Relaxed structures from a DFT study of SiH2I2 adsorbed on TiN(111), with a full layer of NH in the places of the next N

They can include metastable forms and reference structures, such as a clean host or a free molecule. Learned potentials proposed many of the starting structures, and made any amorphous part.

A slab (H14I2N48O12SiTi48), relaxed in r2SCAN+rVV10 with the first 48 atoms held:
125
Lattice="10.3475 0 0 -5.1737 8.9612 0 0 0 31" pbc="T T F"
O 1.725 0 5
O 6.898 0 5
O -0.862 1.494 5
O 4.311 1.494 5
O 1.725 2.987 5
O 6.898 2.987 5
O -0.862 4.481 5
O 4.311 4.481 5
O -3.449 5.974 5
O 1.725 5.974 5
O -0.862 7.468 5
O 4.311 7.468 5
Ti 3.449 0 5.95
Ti 8.623 0 5.95
Ti 0.862 1.494 5.95
Ti 6.036 1.494 5.95
Ti -1.725 2.987 5.95
Ti 3.449 2.987 5.95
Ti 0.862 4.481 5.95
Ti 6.036 4.481 5.95
Ti -1.725 5.974 5.95
Ti 3.449 5.974 5.95
Ti -4.311 7.468 5.95
Ti 0.862 7.468 5.95
N 0 0 7.17
N 5.174 0 7.17
N 2.587 1.494 7.17
N 7.761 1.494 7.17
N 0 2.987 7.17
N 5.174 2.987 7.17
N -2.587 4.481 7.17
N 2.587 4.481 7.17
N 0 5.974 7.17
N 5.174 5.974 7.17
N -2.587 7.468 7.17
N 2.587 7.468 7.17
Ti 1.725 0 8.389
Ti 6.898 0 8.389
Ti -0.862 1.494 8.389
Ti 4.311 1.494 8.389
Ti 1.725 2.987 8.389
Ti 6.898 2.987 8.389
Ti -0.862 4.481 8.389
Ti 4.311 4.481 8.389
Ti -3.449 5.974 8.389
Ti 1.725 5.974 8.389
Ti -0.862 7.468 8.389
Ti 4.311 7.468 8.389
N 3.449 0 9.611
N 8.624 0 9.611
N 0.863 1.493 9.611
N 6.036 1.494 9.611
N -1.724 2.987 9.61
N 3.449 2.987 9.61
N 0.862 4.481 9.611
N 6.036 4.481 9.61
N -1.725 5.975 9.611
N 3.449 5.974 9.611
N -4.311 7.468 9.611
N 0.862 7.468 9.61
Ti 0.002 0 10.837
Ti 5.174 0.001 10.835
Ti 2.588 1.495 10.837
Ti 7.762 1.495 10.834
Ti 0 2.988 10.835
Ti 5.173 2.986 10.833
Ti -2.586 4.481 10.834
Ti 2.587 4.48 10.833
Ti 0.001 5.976 10.834
Ti 5.175 5.976 10.835
Ti -2.588 7.469 10.837
Ti 2.587 7.468 10.834
N 6.899 2.986 12.05
N 4.311 4.48 12.048
N 1.723 5.974 12.05
N 1.724 -0.001 12.056
N 6.898 0.001 12.05
N -0.862 1.495 12.051
N 4.311 1.494 12.053
N 1.725 2.988 12.053
N -0.861 4.481 12.05
N -3.449 5.976 12.052
N -0.862 7.469 12.051
N 4.313 7.469 12.052
Ti 3.45 0.005 13.285
Ti 8.623 0.004 13.28
Ti 0.866 1.497 13.285
Ti 6.037 1.499 13.286
Ti -1.721 2.99 13.287
Ti 3.452 2.993 13.288
Ti 0.866 4.485 13.286
Ti 6.041 4.483 13.277
Ti -1.722 5.976 13.28
Ti 3.449 5.979 13.277
Ti -4.31 7.47 13.3
Ti 0.863 7.472 13.287
N -2.584 4.481 14.346
N 2.586 7.47 14.346
N 5.174 0.001 14.357
N 10.345 0.002 14.359
N 2.588 1.495 14.357
N 7.761 1.495 14.357
N 0.001 2.988 14.357
N 5.175 2.991 14.356
N 2.589 4.483 14.356
N 0.001 5.975 14.357
N 5.172 5.971 14.353
N -2.584 7.466 14.359
H 10.317 0.018 15.373
H 2.586 1.493 15.372
H 7.754 1.479 15.371
H -0.004 2.986 15.372
H 5.177 2.997 15.371
H 2.593 4.488 15.371
H 7.746 4.48 15.36
H 5.126 5.891 15.363
H -0.009 5.961 15.371
H -2.556 7.45 15.373
H 2.593 7.455 15.36
H 0.001 8.957 15.372
H 6.026 7.449 16.935
I 6.652 4.486 18.071
I 3.15 6.491 18.066
Si 5.586 6.684 18.121
H 5.965 7.348 19.384

A slab (H14I2N48O12SiTi48), relaxed in r2SCAN+rVV10 with the first 48 atoms held:
125
Lattice="10.3475 0 0 -5.1737 8.9612 0 0 0 31" pbc="T T F"
O 1.725 0 5
O 6.898 0 5
O -0.862 1.494 5
O 4.311 1.494 5
O 1.725 2.987 5
O 6.898 2.987 5
O -0.862 4.481 5
O 4.311 4.481 5
O -3.449 5.974 5
O 1.725 5.974 5
O -0.862 7.468 5
O 4.311 7.468 5
Ti 3.449 0 5.95
Ti 8.623 0 5.95
Ti 0.862 1.494 5.95
Ti 6.036 1.494 5.95
Ti -1.725 2.987 5.95
Ti 3.449 2.987 5.95
Ti 0.862 4.481 5.95
Ti 6.036 4.481 5.95
Ti -1.725 5.974 5.95
Ti 3.449 5.974 5.95
Ti -4.311 7.468 5.95
Ti 0.862 7.468 5.95
N 0 0 7.17
N 5.174 0 7.17
N 2.587 1.494 7.17
N 7.761 1.494 7.17
N 0 2.987 7.17
N 5.174 2.987 7.17
N -2.587 4.481 7.17
N 2.587 4.481 7.17
N 0 5.974 7.17
N 5.174 5.974 7.17
N -2.587 7.468 7.17
N 2.587 7.468 7.17
Ti 1.725 0 8.389
Ti 6.898 0 8.389
Ti -0.862 1.494 8.389
Ti 4.311 1.494 8.389
Ti 1.725 2.987 8.389
Ti 6.898 2.987 8.389
Ti -0.862 4.481 8.389
Ti 4.311 4.481 8.389
Ti -3.449 5.974 8.389
Ti 1.725 5.974 8.389
Ti -0.862 7.468 8.389
Ti 4.311 7.468 8.389
N 3.449 0 9.61
N 8.623 0 9.611
N 0.863 1.494 9.61
N 6.036 1.493 9.61
N -1.724 2.988 9.61
N 3.449 2.988 9.611
N 0.863 4.481 9.612
N 6.036 4.481 9.611
N -1.724 5.974 9.611
N 3.449 5.974 9.611
N -4.312 7.468 9.611
N 0.863 7.467 9.611
Ti 0.002 0.002 10.834
Ti 5.173 0.002 10.834
Ti 2.586 1.493 10.833
Ti 7.76 1.495 10.833
Ti -0.001 2.987 10.835
Ti 5.175 2.987 10.833
Ti -2.586 4.481 10.834
Ti 2.587 4.483 10.838
Ti 0 5.975 10.838
Ti 5.175 5.975 10.836
Ti -2.585 7.468 10.834
Ti 2.587 7.467 10.838
N 6.897 0.001 12.049
N -0.861 1.496 12.05
N 4.312 1.492 12.05
N 1.724 2.987 12.05
N 1.725 0.001 12.051
N 6.899 2.987 12.051
N -0.863 4.481 12.052
N 4.312 4.483 12.052
N -3.449 5.974 12.05
N 1.725 5.974 12.057
N -0.863 7.469 12.052
N 4.312 7.466 12.051
Ti 3.452 0.002 13.285
Ti 8.629 0.009 13.273
Ti 0.868 1.499 13.287
Ti 6.041 1.495 13.285
Ti -1.722 2.992 13.286
Ti 3.455 2.986 13.275
Ti 0.864 4.486 13.288
Ti 6.035 4.482 13.283
Ti -1.729 5.978 13.283
Ti 3.45 5.978 13.301
Ti -4.312 7.473 13.283
Ti 0.863 7.47 13.286
N 5.174 2.985 14.35
N 2.587 7.473 14.349
N 0.001 0.003 14.35
N 5.176 0 14.359
N 2.589 1.496 14.356
N 7.762 1.492 14.356
N 0.002 2.988 14.359
N -2.589 4.482 14.357
N 2.588 4.477 14.352
N -0.003 5.975 14.356
N 5.173 5.976 14.36
N -2.588 7.468 14.357
H 5.167 0 15.373
H 2.591 1.492 15.371
H 7.762 1.471 15.371
H -0.007 2.973 15.374
H 5.16 2.982 15.364
H 2.606 4.392 15.363
H 7.742 4.471 15.372
H -0.046 5.969 15.37
H 5.198 5.961 15.375
H -2.605 7.461 15.371
H 2.597 7.551 15.359
H 5.16 8.939 15.364
H 1.792 5.966 16.822
I 4.189 4.161 18.014
Si 2.631 6.045 18.036
I 3.792 8.199 18.031
H 1.833 5.963 19.276

A slab (H14I2N48O12SiTi48), relaxed in r2SCAN+rVV10 with the first 48 atoms held:
125
Lattice="10.3475 0 0 -5.1737 8.9612 0 0 0 31" pbc="T T F"
O 1.725 0 5
O 6.898 0 5
O -0.862 1.494 5
O 4.311 1.494 5
O 1.725 2.987 5
O 6.898 2.987 5
O -0.862 4.481 5
O 4.311 4.481 5
O -3.449 5.974 5
O 1.725 5.974 5
O -0.862 7.468 5
O 4.311 7.468 5
Ti 3.449 0 5.95
Ti 8.623 0 5.95
Ti 0.862 1.494 5.95
Ti 6.036 1.494 5.95
Ti -1.725 2.987 5.95
Ti 3.449 2.987 5.95
Ti 0.862 4.481 5.95
Ti 6.036 4.481 5.95
Ti -1.725 5.974 5.95
Ti 3.449 5.974 5.95
Ti -4.311 7.468 5.95
Ti 0.862 7.468 5.95
N 0 0 7.17
N 5.174 0 7.17
N 2.587 1.494 7.17
N 7.761 1.494 7.17
N 0 2.987 7.17
N 5.174 2.987 7.17
N -2.587 4.481 7.17
N 2.587 4.481 7.17
N 0 5.974 7.17
N 5.174 5.974 7.17
N -2.587 7.468 7.17
N 2.587 7.468 7.17
Ti 1.725 0 8.389
Ti 6.898 0 8.389
Ti -0.862 1.494 8.389
Ti 4.311 1.494 8.389
Ti 1.725 2.987 8.389
Ti 6.898 2.987 8.389
Ti -0.862 4.481 8.389
Ti 4.311 4.481 8.389
Ti -3.449 5.974 8.389
Ti 1.725 5.974 8.389
Ti -0.862 7.468 8.389
Ti 4.311 7.468 8.389
N 8.62 0.008 9.607
N 0.858 1.501 9.608
N 6.033 1.493 9.613
N -1.727 2.992 9.613
N 3.448 2.981 9.609
N 0.866 4.484 9.612
N 6.034 4.475 9.614
N -1.717 5.973 9.616
N 3.454 5.973 9.61
N -4.311 7.467 9.609
N 0.87 7.465 9.61
N -1.725 8.957 9.611
Ti -0.002 0.006 10.833
Ti 2.574 1.484 10.831
Ti 7.752 1.505 10.828
Ti -0.004 3.001 10.828
Ti 5.165 2.984 10.849
Ti -2.593 4.492 10.846
Ti 2.605 4.472 10.824
Ti 5.187 5.973 10.831
Ti -2.589 7.458 10.829
Ti 2.605 7.474 10.832
Ti 0.001 8.943 10.824
Ti 0.011 5.981 10.85
N 1.72 0.003 12.038
N -0.861 1.492 12.045
N 4.3 1.487 12.048
N 1.736 5.981 12.05
N 4.312 7.474 12.038
N 6.892 0.001 12.052
N 1.728 2.993 12.052
N 6.892 2.984 12.057
N -0.856 4.485 12.057
N 4.322 4.482 12.06
N -3.447 5.974 12.065
N -0.867 7.46 12.06
Ti 3.466 0.043 13.224
Ti 3.414 5.984 13.224
Ti -4.339 7.521 13.191
Ti 0.875 1.504 13.306
Ti 6.032 1.495 13.314
Ti -1.717 2.981 13.28
Ti 3.438 3.008 13.332
Ti 0.872 4.489 13.316
Ti 6.048 4.457 13.295
Ti -1.708 5.955 13.296
Ti 0.858 7.492 13.335
Ti 3.443 8.96 13.305
N -0.01 0.02 14.326
N 5.152 0.001 14.324
N 2.588 1.482 14.338
N -2.57 4.45 14.335
N 2.596 4.499 14.325
N 2.597 7.462 14.338
N 7.76 1.494 14.352
N 0.001 2.99 14.352
N 5.168 2.986 14.369
N 0.003 5.98 14.369
N 5.314 5.996 14.575
N -2.68 7.354 14.577
H 10.345 0.001 15.343
H 7.811 4.381 15.349
H 4.544 5.802 15.274
H -2.129 7.926 15.276
H 5.011 0.028 15.365
H 2.706 1.365 15.359
H 7.735 1.451 15.367
H 0.04 2.982 15.368
H 5.105 2.971 15.388
H 2.638 4.628 15.367
H 0.035 6.02 15.388
H 2.631 7.299 15.359
Si 6.507 6.644 15.742
H 7.105 5.604 16.605
H 5.906 7.686 16.585
I 3.288 5.683 17.371
I -1.398 8.957 17.372

A slab (H14I2N48O12SiTi48), relaxed in rev-vdW-DF2 with the first 48 atoms held:
125
Lattice="10.362 0 0 -5.181 8.9737 0 0 0 31.0434" pbc="T T F"
O 1.727 0 5.007
O 6.908 0 5.007
O -0.863 1.496 5.007
O 4.317 1.496 5.007
O 1.727 2.991 5.007
O 6.908 2.991 5.007
O -0.863 4.487 5.007
O 4.317 4.487 5.007
O -3.454 5.982 5.007
O 1.727 5.982 5.007
O -0.863 7.479 5.007
O 4.317 7.479 5.007
Ti 3.454 0 5.958
Ti 8.635 0 5.958
Ti 0.863 1.496 5.958
Ti 6.045 1.496 5.958
Ti -1.727 2.991 5.958
Ti 3.454 2.991 5.958
Ti 0.863 4.487 5.958
Ti 6.045 4.487 5.958
Ti -1.727 5.982 5.958
Ti 3.454 5.982 5.958
Ti -4.317 7.479 5.958
Ti 0.863 7.479 5.958
N 0 0 7.18
N 5.181 0 7.18
N 2.591 1.496 7.18
N 7.772 1.496 7.18
N 0 2.991 7.18
N 5.181 2.991 7.18
N -2.591 4.487 7.18
N 2.591 4.487 7.18
N 0 5.982 7.18
N 5.181 5.982 7.18
N -2.591 7.479 7.18
N 2.591 7.479 7.18
Ti 1.727 0 8.401
Ti 6.908 0 8.401
Ti -0.863 1.496 8.401
Ti 4.317 1.496 8.401
Ti 1.727 2.991 8.401
Ti 6.908 2.991 8.401
Ti -0.863 4.487 8.401
Ti 4.317 4.487 8.401
Ti -3.454 5.982 8.401
Ti 1.727 5.982 8.401
Ti -0.863 7.479 8.401
Ti 4.317 7.479 8.401
N 3.454 0.001 9.624
N 8.635 0 9.624
N 0.864 1.496 9.624
N 6.044 1.496 9.624
N -1.727 2.992 9.624
N 3.454 2.992 9.624
N 0.864 4.488 9.623
N 6.045 4.487 9.623
N -1.727 5.984 9.623
N 3.454 5.983 9.624
N -4.317 7.479 9.624
N 0.864 7.479 9.625
Ti 2.592 1.497 10.85
Ti 0.002 2.994 10.849
Ti 5.181 2.994 10.85
Ti -2.591 4.49 10.848
Ti 2.59 4.488 10.849
Ti 5.183 5.983 10.849
Ti 0.002 0.001 10.851
Ti 5.181 0.002 10.853
Ti 7.772 1.496 10.851
Ti -0.001 5.983 10.851
Ti -2.589 7.479 10.85
Ti 2.591 7.48 10.852
N 1.727 0.001 12.067
N 6.909 0 12.071
N -0.863 1.494 12.066
N 4.317 1.497 12.068
N 1.727 2.992 12.068
N 6.907 2.993 12.064
N -0.862 4.489 12.066
N 4.318 4.486 12.066
N -3.454 5.983 12.068
N 1.726 5.982 12.067
N -0.863 7.478 12.069
N 4.317 7.48 12.066
Ti 3.451 0.002 13.3
Ti 8.636 0.004 13.311
Ti 0.863 1.5 13.3
Ti 6.045 1.498 13.301
Ti -1.722 2.999 13.288
Ti 3.456 2.992 13.301
Ti 0.868 4.491 13.304
Ti 6.049 4.488 13.301
Ti -1.725 5.986 13.302
Ti 3.459 5.982 13.293
Ti -4.318 7.479 13.298
Ti 0.865 7.483 13.304
N -0.001 0.003 14.38
N 5.179 0.001 14.382
N 2.59 1.495 14.383
N 7.772 1.499 14.372
N 0 2.993 14.378
N 5.184 2.991 14.385
N -2.589 4.485 14.381
N 2.593 4.489 14.383
N 0.001 5.984 14.385
N 5.181 5.982 14.378
N -2.592 7.48 14.383
N 2.592 7.476 14.379
H 2.575 1.49 15.407
H 7.78 1.574 15.392
H -0.022 2.971 15.401
H 5.178 2.991 15.409
H 2.594 4.484 15.407
H 7.77 4.463 15.405
H -0.006 5.973 15.409
H 5.165 5.979 15.402
H 2.612 7.419 15.4
H -2.608 7.47 15.408
H -5.164 8.954 15.404
H -0.031 8.969 15.406
H 6.899 0.006 16.968
I 4.43 7.536 18.043
Si 7.786 0.221 18.145
I 8.607 2.552 18.069
H 7.063 0.031 19.43

A slab (H14I2N48O12SiTi48), relaxed in vdW-DF2 with the first 48 atoms held:
125
Lattice="10.6041 0 0 -5.3021 9.1834 0 0 0 31.7688" pbc="T T F"
O 1.768 0 5.124
O 7.069 0 5.124
O -0.883 1.531 5.124
O 4.418 1.531 5.124
O 1.768 3.061 5.124
O 7.069 3.061 5.124
O -0.883 4.592 5.124
O 4.418 4.592 5.124
O -3.535 6.122 5.124
O 1.768 6.122 5.124
O -0.883 7.653 5.124
O 4.418 7.653 5.124
Ti 3.534 0 6.098
Ti 8.837 0 6.098
Ti 0.883 1.531 6.098
Ti 6.186 1.531 6.098
Ti -1.768 3.061 6.098
Ti 3.534 3.061 6.098
Ti 0.883 4.592 6.098
Ti 6.186 4.592 6.098
Ti -1.768 6.122 6.098
Ti 3.534 6.122 6.098
Ti -4.418 7.653 6.098
Ti 0.883 7.653 6.098
N 0 0 7.348
N 5.302 0 7.348
N 2.651 1.531 7.348
N 7.953 1.531 7.348
N 0 3.061 7.348
N 5.302 3.061 7.348
N -2.651 4.592 7.348
N 2.651 4.592 7.348
N 0 6.122 7.348
N 5.302 6.122 7.348
N -2.651 7.653 7.348
N 2.651 7.653 7.348
Ti 1.768 0 8.597
Ti 7.069 0 8.597
Ti -0.883 1.531 8.597
Ti 4.418 1.531 8.597
Ti 1.768 3.061 8.597
Ti 7.069 3.061 8.597
Ti -0.883 4.592 8.597
Ti 4.418 4.592 8.597
Ti -3.535 6.122 8.597
Ti 1.768 6.122 8.597
Ti -0.883 7.653 8.597
Ti 4.418 7.653 8.597
N 3.535 0 9.848
N 8.837 0 9.847
N 0.884 1.531 9.847
N 6.186 1.531 9.848
N -1.767 3.062 9.847
N 3.535 3.062 9.848
N 0.884 4.593 9.847
N 6.186 4.592 9.847
N -1.767 6.123 9.847
N 3.535 6.123 9.848
N -4.418 7.653 9.848
N 0.884 7.653 9.848
Ti 0.001 0.001 11.103
Ti 5.301 0.002 11.104
Ti 2.653 1.531 11.103
Ti 7.953 1.53 11.102
Ti 0.003 3.064 11.101
Ti 5.302 3.064 11.102
Ti -2.652 4.595 11.1
Ti 2.65 4.593 11.101
Ti -0.001 6.122 11.104
Ti 5.303 6.122 11.101
Ti -2.648 7.654 11.103
Ti 2.652 7.655 11.104
N 1.768 0 12.345
N 7.07 0 12.347
N -0.883 1.53 12.344
N 4.418 1.531 12.347
N 1.768 3.062 12.347
N 7.068 3.062 12.342
N -0.883 4.593 12.345
N 4.419 4.591 12.345
N -3.534 6.122 12.346
N 1.767 6.122 12.346
N -0.884 7.653 12.348
N 4.418 7.654 12.345
Ti 3.533 0.002 13.619
Ti 8.838 0.004 13.626
Ti 0.884 1.535 13.616
Ti 6.186 1.533 13.615
Ti -1.763 3.068 13.602
Ti 3.537 3.063 13.616
Ti 0.888 4.596 13.621
Ti 6.19 4.594 13.619
Ti -1.766 6.125 13.618
Ti 3.539 6.123 13.61
Ti -4.418 7.654 13.612
Ti 0.885 7.657 13.616
N -0.001 0.002 14.692
N 5.301 0.001 14.696
N 2.65 1.53 14.696
N 7.953 1.533 14.684
N 0 3.062 14.69
N 5.305 3.061 14.697
N -2.65 4.59 14.694
N 2.653 4.593 14.696
N 0.001 6.123 14.698
N 5.302 6.122 14.69
N -2.653 7.653 14.697
N 2.652 7.652 14.692
H 2.64 1.529 15.716
H 7.955 1.59 15.7
H -0.021 3.047 15.71
H 5.302 3.061 15.716
H 2.656 4.592 15.716
H 7.955 4.568 15.714
H -0.003 6.118 15.718
H 5.29 6.124 15.71
H -2.666 7.647 15.716
H 2.661 7.614 15.71
H -5.286 9.164 15.711
H -0.007 9.181 15.716
H 1.809 9.163 17.514
I 4.623 7.729 18.449
I 8.82 2.63 18.472
Si 8.054 0.228 18.626
H 7.396 0.043 19.935

A slab (H14I2N48O12SiTi48), relaxed in rev-vdW-DF2 with the first 48 atoms held:
125
Lattice="10.362 0 0 -5.181 8.9737 0 0 0 31.0434" pbc="T T F"
O 1.727 0 5.007
O 6.908 0 5.007
O -0.863 1.496 5.007
O 4.317 1.496 5.007
O 1.727 2.991 5.007
O 6.908 2.991 5.007
O -0.863 4.487 5.007
O 4.317 4.487 5.007
O -3.454 5.982 5.007
O 1.727 5.982 5.007
O -0.863 7.479 5.007
O 4.317 7.479 5.007
Ti 3.454 0 5.958
Ti 8.635 0 5.958
Ti 0.863 1.496 5.958
Ti 6.045 1.496 5.958
Ti -1.727 2.991 5.958
Ti 3.454 2.991 5.958
Ti 0.863 4.487 5.958
Ti 6.045 4.487 5.958
Ti -1.727 5.982 5.958
Ti 3.454 5.982 5.958
Ti -4.317 7.479 5.958
Ti 0.863 7.479 5.958
N 0 0 7.18
N 5.181 0 7.18
N 2.591 1.496 7.18
N 7.772 1.496 7.18
N 0 2.991 7.18
N 5.181 2.991 7.18
N -2.591 4.487 7.18
N 2.591 4.487 7.18
N 0 5.982 7.18
N 5.181 5.982 7.18
N -2.591 7.479 7.18
N 2.591 7.479 7.18
Ti 1.727 0 8.401
Ti 6.908 0 8.401
Ti -0.863 1.496 8.401
Ti 4.317 1.496 8.401
Ti 1.727 2.991 8.401
Ti 6.908 2.991 8.401
Ti -0.863 4.487 8.401
Ti 4.317 4.487 8.401
Ti -3.454 5.982 8.401
Ti 1.727 5.982 8.401
Ti -0.863 7.479 8.401
Ti 4.317 7.479 8.401
N 8.632 0.008 9.621
N 0.859 1.503 9.621
N 6.042 1.495 9.626
N -1.73 2.996 9.627
N 3.454 2.985 9.622
N 0.867 4.49 9.625
N 6.043 4.482 9.628
N -1.72 5.982 9.629
N 3.459 5.982 9.623
N -4.317 7.478 9.623
N 0.87 7.475 9.623
N -1.728 8.97 9.624
Ti -0.002 0.007 10.848
Ti 2.577 1.488 10.846
Ti 7.763 1.507 10.844
Ti -0.003 3.005 10.844
Ti 2.607 4.478 10.839
Ti 5.194 5.981 10.848
Ti -2.592 7.468 10.847
Ti 2.608 7.487 10.846
Ti 0.003 8.957 10.839
Ti 5.173 2.989 10.864
Ti -2.596 4.498 10.863
Ti 0.011 5.989 10.865
N 1.722 0.002 12.055
N 6.902 0.001 12.066
N -0.862 1.494 12.061
N 4.306 1.49 12.062
N 1.73 2.997 12.066
N 6.902 2.989 12.074
N -0.857 4.492 12.074
N 4.327 4.488 12.076
N -3.453 5.983 12.084
N 1.739 5.99 12.064
N -0.868 7.471 12.076
N 4.319 7.485 12.055
Ti 3.471 0.045 13.238
Ti 3.415 5.992 13.238
Ti -4.345 7.532 13.216
Ti 0.878 1.506 13.319
Ti 6.042 1.496 13.324
Ti -1.718 2.982 13.293
Ti 3.442 3.013 13.343
Ti 0.871 4.492 13.325
Ti 6.057 4.462 13.313
Ti -1.71 5.962 13.314
Ti 0.857 7.503 13.346
Ti 3.445 8.969 13.318
N -0.01 0.019 14.355
N 5.157 0.002 14.353
N 2.594 1.485 14.363
N 7.771 1.495 14.378
N 0.001 2.993 14.378
N 5.176 2.989 14.395
N -2.573 4.456 14.364
N 2.6 4.507 14.353
N 0.003 5.987 14.395
N 2.598 7.47 14.362
N 5.317 6.001 14.606
N -2.678 7.367 14.608
H 4.53 5.815 15.299
H -2.124 7.956 15.301
H 5.026 0.046 15.402
H 10.353 0.01 15.381
H 2.716 1.37 15.397
H 7.747 1.452 15.403
H 0.042 2.986 15.404
H 5.115 2.963 15.423
H 7.827 4.38 15.386
H 2.621 4.638 15.403
H 0.048 6.019 15.423
H 2.63 7.305 15.396
Si 6.517 6.654 15.775
H 7.119 5.606 16.644
H 5.912 7.701 16.628
I 3.752 0.109 17.41
I 3.201 5.777 17.409

A slab (H14I2N48O12SiTi48), relaxed in vdW-DF2 with the first 48 atoms held:
125
Lattice="10.6041 0 0 -5.3021 9.1834 0 0 0 31.7688" pbc="T T F"
O 1.768 0 5.124
O 7.069 0 5.124
O -0.883 1.531 5.124
O 4.418 1.531 5.124
O 1.768 3.061 5.124
O 7.069 3.061 5.124
O -0.883 4.592 5.124
O 4.418 4.592 5.124
O -3.535 6.122 5.124
O 1.768 6.122 5.124
O -0.883 7.653 5.124
O 4.418 7.653 5.124
Ti 3.534 0 6.098
Ti 8.837 0 6.098
Ti 0.883 1.531 6.098
Ti 6.186 1.531 6.098
Ti -1.768 3.061 6.098
Ti 3.534 3.061 6.098
Ti 0.883 4.592 6.098
Ti 6.186 4.592 6.098
Ti -1.768 6.122 6.098
Ti 3.534 6.122 6.098
Ti -4.418 7.653 6.098
Ti 0.883 7.653 6.098
N 0 0 7.348
N 5.302 0 7.348
N 2.651 1.531 7.348
N 7.953 1.531 7.348
N 0 3.061 7.348
N 5.302 3.061 7.348
N -2.651 4.592 7.348
N 2.651 4.592 7.348
N 0 6.122 7.348
N 5.302 6.122 7.348
N -2.651 7.653 7.348
N 2.651 7.653 7.348
Ti 1.768 0 8.597
Ti 7.069 0 8.597
Ti -0.883 1.531 8.597
Ti 4.418 1.531 8.597
Ti 1.768 3.061 8.597
Ti 7.069 3.061 8.597
Ti -0.883 4.592 8.597
Ti 4.418 4.592 8.597
Ti -3.535 6.122 8.597
Ti 1.768 6.122 8.597
Ti -0.883 7.653 8.597
Ti 4.418 7.653 8.597
N 8.835 0.009 9.844
N 0.878 1.538 9.844
N 6.183 1.53 9.849
N 3.534 3.053 9.844
N 0.887 4.595 9.849
N 3.54 6.121 9.848
N 0.892 7.65 9.845
N -4.417 7.652 9.849
N -1.768 9.178 9.848
N -1.77 3.067 9.851
N 6.183 4.586 9.855
N -1.76 6.122 9.855
Ti -0.003 0.008 11.107
Ti 2.629 1.52 11.096
Ti 7.944 1.545 11.091
Ti -0.005 3.077 11.092
Ti 5.289 3.054 11.126
Ti -2.658 4.606 11.123
Ti 2.671 4.575 11.083
Ti 0.017 6.131 11.127
Ti 5.318 6.119 11.102
Ti -2.653 7.639 11.101
Ti 2.675 7.667 11.096
Ti 0.007 9.16 11.084
N 7.064 0.002 12.343
N -0.882 1.528 12.335
N 4.406 1.524 12.336
N 1.769 3.066 12.343
N 1.779 6.13 12.337
N 4.424 7.658 12.341
N -3.54 9.181 12.341
N 7.062 3.059 12.354
N -0.878 4.597 12.353
N 4.428 4.596 12.363
N -3.534 6.123 12.373
N -0.891 7.647 12.362
Ti 3.57 0.075 13.523
Ti 3.459 6.131 13.523
Ti -4.447 7.708 13.525
Ti 0.904 1.538 13.644
Ti 6.195 1.538 13.637
Ti -1.756 3.048 13.601
Ti 0.88 4.591 13.637
Ti 6.201 4.566 13.641
Ti -1.751 6.098 13.641
Ti 3.525 9.173 13.642
Ti 3.52 3.098 13.671
Ti 0.865 7.687 13.675
N -0.015 0.026 14.671
N 5.278 0.005 14.669
N 2.656 1.524 14.672
N 7.952 1.526 14.692
N 0.005 3.061 14.692
N 5.293 3.054 14.71
N -2.623 4.542 14.676
N 2.657 4.614 14.67
N 0.009 6.127 14.71
N 2.654 7.646 14.671
N 5.488 6.131 14.978
N -2.758 7.492 14.981
H 4.677 5.941 15.602
H -2.19 8.103 15.602
H -0.015 0.025 15.692
H 5.176 0.069 15.707
H 2.766 1.44 15.702
H 7.937 1.498 15.713
H 5.244 3.008 15.733
H 0.031 3.057 15.713
H 8.02 4.47 15.692
H 2.65 4.731 15.708
H 0.068 6.144 15.733
H 2.669 7.508 15.701
Si 6.679 6.789 16.164
H 7.279 5.746 17.019
H 6.078 7.831 17.003
I 3.888 0.323 17.839
I 3.076 5.976 17.839
